Relaxed structures: amorphous Si55Y28Al17 oxynitride with 32% N

A learned potential made each cell by melting and quenching, and DFT then relaxed it at 0 K.

A cell of the glass, with its volume free (Al7N20O41Si22Y11), relaxed in r2SCAN+rVV10:
101
Lattice="10.9034 0 0 0 10.9034 0 0 0 10.9034" pbc="T T T"
Al 4.152 5.37 0.047
O 2.718 6.284 0.646
N 6.573 9.17 0.624
N 5.383 0.405 0.845
Si 6.815 4.244 1.117
O 5.437 5.128 1.149
N 0.463 4.635 1.227
Si 10.64 1.016 1.431
Si 5.176 1.992 1.354
O 2.459 10.503 1.508
O 9.32 1.906 1.696
Al 3.6 9.208 1.699
Si 1.855 5.531 1.814
Y 9.668 6.172 1.757
Si 6.222 10.217 1.931
N 1.073 1.87 2.034
N 6.565 2.796 1.997
O 7.786 5.199 1.988
O 10.476 10.417 2.02
O 2.591 4.18 2.399
Si 1.028 3.46 2.518
O 4.042 1.945 2.633
O 3.142 7.864 2.606
Al 2.433 0.869 2.671
Al 7.947 1.733 2.699
O 4.972 9.593 2.809
N 7.212 0.09 2.997
N 9.433 8.091 3.052
N 1.244 6.348 3.26
Si 10.425 9.414 3.304
O 1.055 9.008 3.698
Si 2.093 7.756 3.817
Y 6.396 5.486 4.042
N 0.431 3.707 4.078
N 9.519 5.624 4.149
Si 0.29 5.37 4.311
N 2.8 0.647 4.444
Si 4.001 1.875 4.444
Si 8.997 7.221 4.431
Si 6.834 0.529 4.608
O 9.973 10.286 4.605
N 8.277 1.554 4.768
O 7.39 7.287 4.845
Y 4.216 9.812 4.932
N 5.484 1.421 5.044
N 2.95 7.877 5.27
O 3.381 3.052 5.387
Y 9.551 3.486 5.516
N 4.784 5.551 5.453
Si 9.419 0.52 5.566
O 7.346 4.307 5.585
O 6.584 10.107 5.584
O 9.636 7.736 5.863
O 0.549 5.672 5.975
O 10.527 1.553 6.135
Si 3.846 6.762 6.171
Al 4.078 4.193 6.59
Y 1.826 1.478 6.7
Y 7.789 8.682 6.782
O 3.924 10.688 6.912
O 8.768 10.696 6.909
Si 7.504 4.783 7.119
O 9.032 5.315 7.205
Al 10.239 6.627 7.167
Si 1.446 5.013 7.319
N 3.001 5.688 7.297
N 4.863 7.925 7.284
Y 5.862 1.223 7.555
N 1.189 3.432 7.68
O 6.414 5.735 7.794
O 7.488 3.356 7.903
N 4.487 2.931 7.986
Si 4.223 9.466 7.967
O 0.859 0.288 8.274
O 9.755 7.93 8.251
O 0.624 6.049 8.373
Si 5.708 7.009 8.502
O 2.788 9.046 8.586
Y 9.705 0.586 8.831
N 5.372 10.272 8.933
O 6.997 7.904 8.97
O 7.477 1.372 9.323
Y 2.386 7.076 9.336
O 9.601 2.849 9.406
Si 7.983 2.905 9.424
Si 3.8 2.908 9.519
O 4.699 6.519 9.68
O 2.643 1.778 9.779
Si 10.104 8.297 9.781
O 9.112 9.626 9.938
Y 0.821 3.183 9.961
O 3.048 4.332 9.977
Y 1.936 10.557 10.101
O 0.734 8.432 10.212
O 7.411 3.972 10.51
Al 7.781 8.493 10.463
Si 5.345 10.025 10.584
O 0.062 0.886 10.733
O 9.163 7.344 10.784
O 4.772 2.795 10.879
O 3.961 9.133 10.891

A cell of the glass, with its volume free (Al6N19O41Si22Y11), relaxed in r2SCAN+rVV10:
99
Lattice="10.7541 0 0 0 10.7541 0 0 0 10.7541" pbc="T T T"
O 7.497 0.388 0.4
Y 4.341 4.405 0.398
Si 2.464 7.52 0.362
N 2.631 2.433 0.465
O 3.565 8.723 0.604
O 0.959 7.997 0.69
O 6.414 4.858 0.789
Y 3.212 0.144 1.04
Si 6.326 1.304 1.021
Y 10.247 4.523 1.204
Y 9.657 0.677 1.42
N 3.201 6.488 1.561
O 9.533 9.311 1.57
N 6.065 8.094 1.72
O 5.304 0.281 1.782
O 0.222 2.485 1.817
Si 1.806 2.69 1.908
Si 10.557 8.115 1.856
O 1.181 10.705 2.006
N 9.859 6.607 2.148
O 6.775 2.315 2.177
Al 4.248 8.062 2.209
O 1.73 4.315 2.401
O 4.301 4.49 2.789
Si 2.939 5.406 2.839
Y 6.533 4.438 2.939
O 2.706 1.853 2.988
O 3.251 9.418 3.025
N 9.022 4.372 3.232
Si 6.558 7.99 3.289
N 0.735 8.462 3.322
Si 1.686 9.871 3.308
Si 9.205 6.055 3.581
O 9.176 1.413 3.678
O 5.022 7.616 3.942
Y 6.31 0.922 4.047
N 7.531 6.643 3.957
O 7.118 9.346 4.075
Si 8.811 2.959 4.16
N 2.411 6.098 4.325
Si 1.143 7.261 4.417
O 7.198 2.963 4.506
Si 2.8 1.432 4.603
N 1.687 0.049 4.798
O 4.351 1.109 4.851
N 10.387 6.461 4.907
O 2.169 2.667 5.428
N 9.717 3.115 5.645
Y 0.997 4.342 5.564
Si 7.023 6.327 5.592
O 5.646 5.438 5.738
Y 3.945 7.315 5.795
Al 7.62 9.322 5.799
Y 9.935 0.745 5.851
N 7.531 0.385 6.038
N 1.371 8.053 5.997
O 8.209 5.356 6.105
Si 10.428 7.553 6.282
N 6.641 7.816 6.42
Al 1.802 9.856 6.401
N 9.367 8.952 6.477
Si 8.676 3.927 6.743
O 7.309 3.073 7.091
Si 7.449 1.429 7.346
O 3.292 9.904 7.342
O 3.783 5.84 7.367
O 0.663 0.021 7.465
Al 5.327 4.973 7.484
O 1.092 5.235 7.595
N 9.974 6.928 7.818
O 8.98 1.394 7.982
Si 6.544 7.577 8.125
N 9.376 4.175 8.25
Si 9.323 8.439 8.199
O 6.197 1.165 8.341
O 6.661 5.957 8.298
Si 10.455 5.447 8.537
Al 2.511 5.699 8.547
N 3.461 1.739 8.646
Si 3.381 10.751 8.737
N 5.345 3.807 8.835
O 0.868 2.663 8.884
O 5.319 8.15 8.915
O 7.829 8.385 8.866
Si 5.091 2.173 9.021
Si 0.435 10.552 9.102
Al 9.895 2.444 9.226
O 10.299 9.211 9.199
Si 2.318 2.725 9.546
O 2.789 4.306 9.529
O 2.542 7.023 9.604
O 1.985 10.42 9.63
Y 7.385 4.284 9.726
O 4.516 10.542 9.854
O 10.41 0.835 10.05
O 0.012 5.497 10.093
Y 6.158 9.268 10.64
O 5.507 2.2 10.667
O 9.013 3.075 10.667

A cell of the glass, with its volume free (Al7N19O42Si21Y12), relaxed in r2SCAN+rVV10:
101
Lattice="10.8429 0 0 0 10.8429 0 0 0 10.8429" pbc="T T T"
Si 8.016 5.117 0.062
O 2.22 0.64 0.17
O 5.483 8.123 0.412
Y 1.573 9.197 0.433
Y 0.871 5.731 0.72
N 6.726 10.515 0.893
Si 10.237 1.046 1.477
O 9.866 7.234 1.516
N 5.677 3.657 1.576
O 7.856 5.627 1.639
Si 6.111 9.093 1.605
O 10.252 10.147 1.551
Si 2.368 1.017 1.741
N 2.741 2.926 1.742
O 2.07 7.275 1.673
Al 8.379 10.142 1.756
Y 4.055 6.887 1.876
N 0.08 4.33 2.204
N 7.557 8.465 2.238
O 3.92 0.883 2.418
N 8.79 1.131 2.375
N 0.784 1.477 2.429
Al 4.501 2.582 2.436
O 2.18 10.149 2.395
Si 1.227 3.174 2.515
Si 8.456 7.026 2.452
O 4.769 9.004 2.618
Y 6.59 4.534 3.4
Al 3.699 10.262 3.487
O 4.493 5.629 3.783
Y 0.287 10.183 3.849
Si 8.682 1.797 3.905
N 8.653 6.332 3.951
O 5.262 2.491 4.127
O 1.564 3.576 4.121
Y 10.227 4.8 4.281
N 8.38 3.402 4.359
O 9.052 9.335 4.401
O 7.307 0.877 4.532
O 4.855 10.745 4.719
O 2.292 10.507 4.866
N 9.851 1.116 4.983
Si 5.735 1.179 5.015
O 0.448 8.379 5.142
Si 3.825 5.854 5.237
O 2.677 6.984 5.166
Al 8.556 10.645 5.356
Si 1.993 3.34 5.63
Y 9.1 7.576 5.72
O 2.867 1.999 5.844
Si 7.908 3.751 6.021
O 6.35 4.049 6.014
O 3.126 4.499 5.969
Si 1.32 7.355 5.999
O 0.364 6.025 6.121
Si 2.293 0.477 6.267
O 4.931 6.232 6.32
O 0.569 3.361 6.433
Al 10.264 1.871 6.645
O 8.96 4.818 6.621
O 5.121 8.881 6.664
N 5.8 1.18 6.823
O 8.237 2.333 6.846
O 0.815 0.752 6.917
O 7.238 7.42 7.005
Si 5.609 7.442 7.143
N 8.183 10.496 7.064
Y 4.624 3.182 7.348
Al 4.889 10.414 7.428
O 3.196 10.766 7.45
O 1.61 7.853 7.53
Si 7.409 1.048 7.551
O 9.86 8.083 7.85
Y 10.686 4.842 8.134
O 10.03 2.505 8.451
O 2.842 2.558 8.537
Y 7.837 8.927 8.542
Si 0.454 8.391 8.592
N 5.148 7.226 8.787
O 0.701 9.886 9.139
Y 1.148 1.167 9.181
N 5.209 4.137 9.244
N 5.633 10 9.168
N 7.62 1.104 9.282
Si 5.252 5.76 9.725
Si 8.961 2.183 9.823
O 1.248 4.529 9.781
Si 4.793 8.594 9.792
N 0.41 7.521 10.073
O 3.275 8.812 10.139
O 9.336 5.877 10.246
Si 6.272 0.389 10.254
Y 3.215 3.587 10.347
O 6.775 5.939 10.29
O 5.279 1.666 10.427
N 8.02 3.501 10.448
O 8.658 8.627 10.468
N 10.198 1.527 10.738
Al 6.147 3.197 10.691
Si 9.708 7.48 10.716
O 4.004 5.797 10.826

A cell of the glass, with its volume free (Al7N20O41Si22Y11), relaxed in r2SCAN+rVV10:
101
Lattice="10.761 0 0 0 10.761 0 0 0 10.761" pbc="T T T"
Y 3.542 2.375 0.178
O 0.247 4.295 0.227
O 5.827 6.936 0.173
O 5.746 9.94 0.233
O 8.235 8.686 0.367
N 10.135 6.996 0.451
O 4.634 4.58 0.756
O 7.915 4.766 0.773
Si 7.241 9.972 0.839
Al 5.192 8.414 0.904
O 10.271 1.378 1.03
O 3.572 8.055 1.319
Y 8.014 6.833 1.618
Si 0.916 4.272 1.77
O 1.787 5.629 1.798
Y 8.786 2.851 1.869
N 1.932 2.904 1.973
O 7.65 0.269 2.085
Al 5.657 4.092 2.095
Al 2.708 6.953 2.217
N 6.587 8.596 2.191
O 6.825 2.915 2.56
O 6.254 5.587 2.834
Y 0.635 0.885 2.931
N 10.389 4.172 2.888
O 4.423 3.057 2.998
O 9.689 9.614 3.212
O 1.774 9.792 3.25
Si 2.838 3.041 3.409
O 9.59 6.761 3.414
Si 8.473 10.665 3.477
N 9.26 1.371 3.817
Si 6.164 8.883 3.772
O 4.583 9.536 3.831
Y 5.979 1.581 3.97
Si 9.805 5.256 4.029
N 2.626 7.424 3.967
Si 3.027 9.08 4.018
O 2.52 1.64 4.192
Y 0.209 8.229 4.189
O 2.564 4.313 4.426
Si 6.687 5.694 4.401
N 7.093 10.194 4.482
N 8.238 4.908 4.657
N 6.251 7.388 4.747
O 5.643 4.877 5.347
O 0.071 5.442 5.384
O 7.282 2.416 5.463
Y 3.912 6.226 5.492
Al 9.425 1.383 5.65
O 2.701 9.518 5.61
Al 1.464 4.387 5.826
O 0.195 0.449 5.858
Si 8.119 3.703 5.92
O 5.28 0.966 6.091
Y 2.253 0.932 6.27
Al 6.787 10.616 6.345
O 9.57 3.037 6.391
Si 6.655 7.714 6.439
O 8.254 7.666 6.475
O 0.49 8.262 6.454
O 8.479 0.249 6.693
N 1.565 2.913 6.93
Si 1.975 8.798 6.944
N 5.895 9.149 6.994
N 2.712 5.153 7.074
O 7.589 4.551 7.165
Y 9.73 6.475 7.418
N 5.547 6.72 7.368
N 3.091 7.628 7.389
N 4.623 3.316 7.537
Si 5.101 1.71 7.551
Al 5.89 4.832 7.56
Si 2.942 3.586 7.779
Y 10.166 10.087 7.755
Si 4.727 8.222 7.865
N 1.786 10.04 8.058
O 3.803 0.883 8.159
O 6.488 1.313 8.302
Si 2.532 6.248 8.388
Y 0.056 3.207 8.715
O 9.534 8.235 8.791
N 0.943 6.1 8.906
O 10.313 1.159 9.101
O 4.174 9.141 9.126
Si 3.103 10.412 9.112
N 9.321 5.096 9.193
O 2.426 3.337 9.32
N 6.289 4.848 9.369
O 3.75 5.999 9.476
Si 6.993 1.593 9.865
O 8.116 2.841 9.853
Si 7.854 4.5 9.893
Si 10.609 5.759 10.18
Si 5.129 5.612 10.31
N 8.036 0.346 10.4
Si 9.688 8.38 10.404
O 2.826 0.377 10.502
Si 9.739 0.542 10.51
O 10.462 9.822 10.56
O 5.688 2.008 10.705

A cell of the glass, with its volume free (Al7N20O43Si23Y11), relaxed in r2SCAN+rVV10:
104
Lattice="10.895 0 0 0 10.895 0 0 0 10.895" pbc="T T T"
O 9.025 10.308 0.093
N 0.363 0.848 0.509
O 5.705 5.222 0.471
N 2.868 2.525 0.665
N 8.356 5.214 0.718
N 0.161 5.097 0.785
Al 7.667 0.126 1.005
O 4.181 7.255 1.086
Si 10.063 1.917 1.183
Y 4.184 9.758 1.214
Si 1.577 1.702 1.396
Si 7.667 7.989 1.465
Y 0.349 7.36 1.563
Y 5.014 3.154 1.716
Si 5.291 6.203 1.714
O 7.05 9.479 1.825
N 8.676 1.411 2.001
O 6.159 1.236 2.117
N 0.412 2.747 2.14
O 9.099 7.636 2.113
Si 0.636 4.422 2.236
N 2.118 8.957 2.197
O 1.974 5.355 2.333
N 6.581 7.005 2.412
O 2.226 0.642 2.49
O 7.059 3.582 2.721
O 4.699 5.127 2.741
Si 7.392 1.998 2.983
Y 8.189 5.414 3.127
Si 1.509 10.243 3.189
O 4.706 9.892 3.328
O 10.799 10.336 3.53
O 3.026 3.484 3.596
O 10.613 4.993 3.573
Al 3.171 5.324 3.606
Si 2.356 8.098 3.742
O 3.616 7.103 3.905
N 0.847 7.391 3.893
Y 6.389 8.562 4.094
O 8.11 10.086 4.546
O 3.573 1.15 4.659
N 7.239 1.838 4.72
Si 0.47 6.02 4.723
N 2.415 9.675 4.688
Si 3.985 10.512 4.672
Si 9.757 10.245 4.818
Si 3.492 2.715 4.926
O 8.017 7.138 4.912
O 5.004 3.292 5.022
O 2.022 5.43 5.188
O 7.241 4.545 5.431
Al 7.057 0.261 5.567
Si 6.5 3.103 5.641
O 10.086 8.799 5.599
N 5.319 10.39 5.808
N 10.216 0.439 5.995
N 10.301 6.111 6.038
Si 9.234 7.455 5.99
O 5.448 7.842 6.143
N 2.533 3.135 6.275
Si 2.694 4.814 6.621
Y 6.701 6.183 6.751
O 4.218 5.242 6.95
Si 5.079 9.166 7.009
Y 0.998 9.842 6.954
O 7.74 0.102 7.213
O 6.216 2.743 7.245
O 2.171 0.661 7.365
Si 9.31 0.667 7.378
O 8.428 7.626 7.404
O 3.523 9.296 7.611
Si 2.151 2.219 7.687
O 1.638 5.249 7.774
Al 10.868 5.933 7.779
O 9.008 2.118 7.998
O 0.423 7.639 8.064
O 5.997 9.424 8.296
O 0.794 2.685 8.491
O 9.971 10.544 8.531
Y 5.957 0.866 8.682
N 3.287 2.779 8.816
Y 5.086 4.187 8.796
O 6.773 5.594 8.825
Al 10.07 3.078 8.898
N 10.14 4.912 9.136
Y 8.062 9.227 9.243
Si 3.148 9.838 9.176
N 1.483 9.673 9.351
Si 0.867 8.096 9.563
O 3.761 5.679 9.794
N 3.875 0.227 9.997
Y 1.758 4.553 9.982
O 3.892 8.58 10.04
Si 3.672 1.909 10.201
O 6.804 0.055 10.342
Al 10.674 10.373 10.311
O 5.258 2.507 10.377
Al 7.154 5.879 10.501
N 1.73 6.999 10.487
Si 3.389 7.074 10.507
O 10.45 8.458 10.46
O 9.706 2.942 10.712
Si 9.684 4.733 10.813
O 7.353 7.68 10.755

A cell of the glass, with its volume free (Al7N20O41Si22Y11), relaxed in r2SCAN+rVV10:
101
Lattice="10.7852 0 0 0 10.7852 0 0 0 10.7852" pbc="T T T"
Y 8.847 0.896 0.287
Si 1.805 5.718 0.258
Si 6.147 2.707 0.38
N 4.802 3.717 0.355
O 7.141 7.959 0.442
Si 9.815 5.61 0.469
O 10.566 10.305 0.714
O 0.058 2.495 0.859
Si 6.242 9.267 0.922
O 3.037 6.261 1.149
N 2.743 9.146 1.088
O 0.474 5.69 1.222
Y 6.625 5.407 1.276
O 7.238 10.465 1.4
O 8.708 5.31 1.575
O 6.52 3.046 1.986
O 5.317 8.74 2.187
O 9.027 1.731 2.367
Si 10.578 2.265 2.444
Si 3.69 8.885 2.434
Y 0.787 9.638 2.455
O 5.026 1.12 2.681
Y 4.147 3.204 2.667
O 4.807 5.568 2.756
Si 3.149 6.085 2.756
O 0.73 0.988 2.893
O 9.715 9.005 3.217
Y 7.186 1.052 3.334
N 3.089 7.624 3.45
N 2.467 4.772 3.47
O 3.401 10.067 3.59
N 0.004 3.398 3.719
O 7.118 5.586 3.751
Si 4.237 0.631 4.005
O 3.152 1.809 4.217
Si 5.597 5.415 4.228
Y 8.782 4.346 4.485
Si 1.18 4.412 4.483
O 5.199 3.948 4.748
Si 9.641 9.42 4.764
O 7.772 2.506 4.948
O 8.668 10.782 4.896
Y 1.133 1.433 4.981
O 5.18 6.706 5.114
Al 3.754 7.798 5.143
O 0.466 9.926 5.116
N 5.392 0.609 5.24
N 0.461 5.759 5.418
O 1.768 3.447 5.738
N 9.203 8.139 5.765
Al 8.617 1.346 6.133
Si 9.853 6.647 6.262
N 4.088 9.147 6.326
O 10.232 2.056 6.378
Y 7.075 7.376 6.353
N 8.594 5.536 6.516
O 2.603 7.278 6.477
Y 5.713 2.648 6.559
Si 5.256 10.338 6.562
Si 1.416 6.163 6.814
O 6.78 9.729 6.834
Y 1.372 9.29 7.051
O 9.535 0.05 7.417
N 1.691 0.803 7.365
O 7.635 2.097 7.438
Al 2.012 3.443 7.485
N 0.172 7.057 7.596
O 2.162 5.123 7.705
Si 0.023 1.364 7.813
O 6.125 4.375 7.817
Al 4.038 7.95 7.781
N 5.56 7.121 7.898
N 4.804 0.439 8.043
Al 8.141 9.888 7.985
O 0.513 2.973 8.368
Si 3.11 1.057 8.493
N 3.441 2.765 8.485
Y 8.237 4.033 8.5
O 8.111 8.226 8.55
Si 5.706 5.703 8.715
O 3.067 8.667 8.996
O 0.369 9.129 9.112
O 4.23 5.365 9.315
Si 0.1 7.506 9.282
O 7.395 10.752 9.338
O 10.501 1.054 9.437
Si 5.766 0.156 9.493
N 7.105 5.807 9.765
N 2.583 0.256 9.919
Si 3.677 3.908 9.853
O 1.418 6.813 9.917
Si 7.923 7.313 9.888
O 9.945 4.46 10.062
Al 0.783 10.563 10.12
Al 0.517 3.299 10.164
N 9.577 7.05 10.303
O 7.598 2.849 10.412
Si 3.401 9.566 10.374
N 5.153 9.627 10.411
O 5.541 1.356 10.531
N 2.106 4.155 10.489
